Relaxed structures: Mo2CrIr5

One point defect at a time was put into Mo2CrIr5: Cr vacancy; Mo vacancy (next to 2 Cr, 8 Ir and 2 Mo); Ir vacancy (site 3 of 3). The perfect cell has 32 atoms. Its lattice was held, and the atoms relaxed.

Mo2CrIr5 (Amm2), relaxed in r2SCAN:
{"group": "Amm2", "cell": {"a": 4.347, "b": 5.454, "c": 9.528}, "sites": [["Cr", "2b", 0.5, 0, 0.1662], ["Ir", "2b", 0.5, 0, 0.6642], ["Ir", "4d", 0, 0.2486, 0.2421], ["Ir", "4e", 0.5, 0.2488, 0.4119], ["Mo", "2a", 0, 0, 0.0002], ["Mo", "2a", 0, 0, 0.498]]}

Mo2CrIr5 (Amm2), relaxed in PBEsol:
{"group": "Amm2", "cell": {"a": 4.331, "b": 5.432, "c": 9.479}, "sites": [["Cr", "2b", 0.5, 0, 0.1661], ["Ir", "2b", 0.5, 0, 0.6643], ["Ir", "4d", 0, 0.2479, 0.2423], ["Ir", "4e", 0.5, 0.2492, 0.4121], ["Mo", "2a", 0, 0, 0.4979], ["Mo", "2a", 0, 0, 0.9996]]}

A neutral Cr vacancy in Mo2CrIr5 (Amm2), 32-atom cell, relaxed in r2SCAN:
{"group": "Cmm2", "cell": {"a": 8.694, "b": 10.907, "c": 9.528}, "sites": [["Cr", "2a", 0, 0, 0.1658], ["Cr", "4e", 0, 0.2522, 0.6649], ["Ir", "2a", 0, 0, 0.6628], ["Ir", "2b", 0, 0.5, 0.6642], ["Ir", "4e", 0, 0.1234, 0.9144], ["Ir", "4e", 0, 0.1245, 0.4134], ["Ir", "4e", 0, 0.2502, 0.1639], ["Ir", "4e", 0, 0.3725, 0.9078], ["Ir", "4e", 0, 0.3745, 0.413], ["Ir", "8f", 0.2467, 0.1243, 0.2407], ["Ir", "8f", 0.2484, 0.1252, 0.7415], ["Mo", "4c", 0.25, 0.25, 0.5007], ["Mo", "4c", 0.25, 0.25, 0.9986], ["Mo", "4d", 0.2446, 0.5, 0.0073], ["Mo", "4d", 0.2488, 0.5, 0.4958]]}

A neutral Cr vacancy in Mo2CrIr5 (Amm2), 32-atom cell, relaxed in PBEsol:
{"group": "Cmm2", "cell": {"a": 8.662, "b": 10.863, "c": 9.479}, "sites": [["Cr", "2a", 0, 0, 0.1655], ["Cr", "4e", 0, 0.2521, 0.6648], ["Ir", "2a", 0, 0, 0.663], ["Ir", "2b", 0, 0.5, 0.6641], ["Ir", "4e", 0, 0.1234, 0.9141], ["Ir", "4e", 0, 0.1247, 0.4135], ["Ir", "4e", 0, 0.2501, 0.164], ["Ir", "4e", 0, 0.3727, 0.9081], ["Ir", "4e", 0, 0.3744, 0.4133], ["Ir", "8f", 0.2468, 0.1241, 0.2411], ["Ir", "8f", 0.2485, 0.1255, 0.7418], ["Mo", "4c", 0.25, 0.25, 0.5], ["Mo", "4c", 0.25, 0.25, 0.9984], ["Mo", "4d", 0.2448, 0.5, 0.0067], ["Mo", "4d", 0.249, 0.5, 0.4957]]}

A neutral Mo vacancy (next to 2 Cr, 8 Ir and 2 Mo) in Mo2CrIr5 (Amm2), 32-atom cell, relaxed in r2SCAN:
{"group": "Cmm2", "cell": {"a": 8.694, "b": 10.907, "c": 9.528}, "sites": [["Cr", "4c", 0.25, 0.25, 0.6662], ["Cr", "4d", 0.2485, 0.5, 0.1611], ["Ir", "4c", 0.25, 0.25, 0.1626], ["Ir", "4d", 0.2493, 0, 0.6662], ["Ir", "4e", 0, 0.1235, 0.2402], ["Ir", "4e", 0, 0.1242, 0.7447], ["Ir", "4e", 0, 0.3743, 0.7429], ["Ir", "4e", 0, 0.3767, 0.2409], ["Ir", "8f", 0.2482, 0.3758, 0.9144], ["Ir", "8f", 0.2497, 0.3756, 0.4127], ["Mo", "2a", 0, 0, 0.4981], ["Mo", "2b", 0, 0.5, 0.0017], ["Mo", "2b", 0, 0.5, 0.4986], ["Mo", "4e", 0, 0.2446, 0.9953], ["Mo", "4e", 0, 0.2472, 0.5001]]}

A neutral Mo vacancy (next to 2 Cr, 8 Ir and 2 Mo) in Mo2CrIr5 (Amm2), 32-atom cell, relaxed in PBEsol:
{"group": "Cmm2", "cell": {"a": 8.662, "b": 10.863, "c": 9.479}, "sites": [["Cr", "4c", 0.25, 0.25, 0.666], ["Cr", "4d", 0.2491, 0.5, 0.1611], ["Ir", "4c", 0.25, 0.25, 0.1627], ["Ir", "4d", 0.2494, 0, 0.6661], ["Ir", "4e", 0, 0.1232, 0.2405], ["Ir", "4e", 0, 0.1244, 0.7447], ["Ir", "4e", 0, 0.3739, 0.7433], ["Ir", "4e", 0, 0.3768, 0.2412], ["Ir", "8f", 0.2484, 0.3761, 0.9145], ["Ir", "8f", 0.2497, 0.3754, 0.4129], ["Mo", "2a", 0, 0, 0.4979], ["Mo", "2b", 0, 0.5, 0.0011], ["Mo", "2b", 0, 0.5, 0.4984], ["Mo", "4e", 0, 0.245, 0.9953], ["Mo", "4e", 0, 0.2474, 0.4996]]}

A neutral Ir vacancy (site 3 of 3) in Mo2CrIr5 (Amm2), 32-atom cell, relaxed in r2SCAN:
31
Lattice="-4.3469 5.4537 0 4.3469 5.4537 0 0 0 -9.5285" pbc="T T T"
Mo 0 2.738 -9.506
Mo 0 8.192 -9.506
Ir -2.173 4.082 -8.688
Ir 2.173 4.086 -8.678
Ir -2.173 6.817 -8.708
Ir 2.173 6.832 -8.698
Ir 0.01 1.369 -7.068
Ir -0.003 4.085 -7.055
Ir -0.01 6.823 -7.068
Ir 0.003 9.539 -7.055
Cr 2.173 8.161 -6.372
Ir -2.173 5.443 -6.315
Ir 2.173 5.463 -6.31
Cr -2.173 8.163 -6.327
Mo -0.052 2.746 -4.734
Mo -4.304 5.442 -4.711
Mo -0.043 5.442 -4.711
Mo 0.052 8.2 -4.734
Ir 2.173 4.113 -3.946
Ir 2.173 6.813 -3.918
Ir -2.173 6.876 -3.947
Ir -0.003 1.353 -2.314
Ir -0.006 4.095 -2.349
Ir 0.003 6.807 -2.314
Ir 0.006 9.548 -2.349
Ir -2.173 2.728 -1.581
Ir 2.173 2.726 -1.556
Cr -2.173 5.413 -1.627
Cr 2.173 5.431 -1.59
Mo 0.003 5.449 -0.005
Mo 4.344 5.449 -0.005

A neutral Ir vacancy (site 3 of 3) in Mo2CrIr5 (Amm2), 32-atom cell, relaxed in PBEsol:
31
Lattice="-4.3309 5.4315 0 4.3309 5.4315 0 0 0 -9.4794" pbc="T T T"
Mo 0 2.724 -9.456
Mo 0 8.156 -9.456
Ir -2.165 6.786 -8.663
Ir 2.165 6.8 -8.655
Ir -2.165 4.066 -8.646
Ir 2.165 4.071 -8.637
Ir 0.009 1.367 -7.034
Ir -0.003 4.064 -7.021
Ir -0.009 6.799 -7.034
Ir 0.003 9.496 -7.021
Ir -2.165 5.422 -6.283
Ir 2.165 5.44 -6.28
Cr -2.165 8.131 -6.293
Cr 2.165 8.128 -6.335
Mo -0.048 2.734 -4.705
Mo -4.291 5.42 -4.688
Mo -0.04 5.42 -4.688
Mo 0.048 8.166 -4.705
Ir 2.165 4.094 -3.925
Ir -2.165 6.845 -3.928
Ir 2.165 6.79 -3.903
Ir -0.002 1.343 -2.305
Ir -0.005 4.082 -2.336
Ir 0.002 6.775 -2.305
Ir 0.005 9.513 -2.336
Ir -2.165 2.718 -1.576
Cr -2.165 5.397 -1.612
Cr 2.165 5.412 -1.578
Ir -2.165 8.146 -1.549
Mo 0.002 5.427 0
Mo -0.002 10.859 0
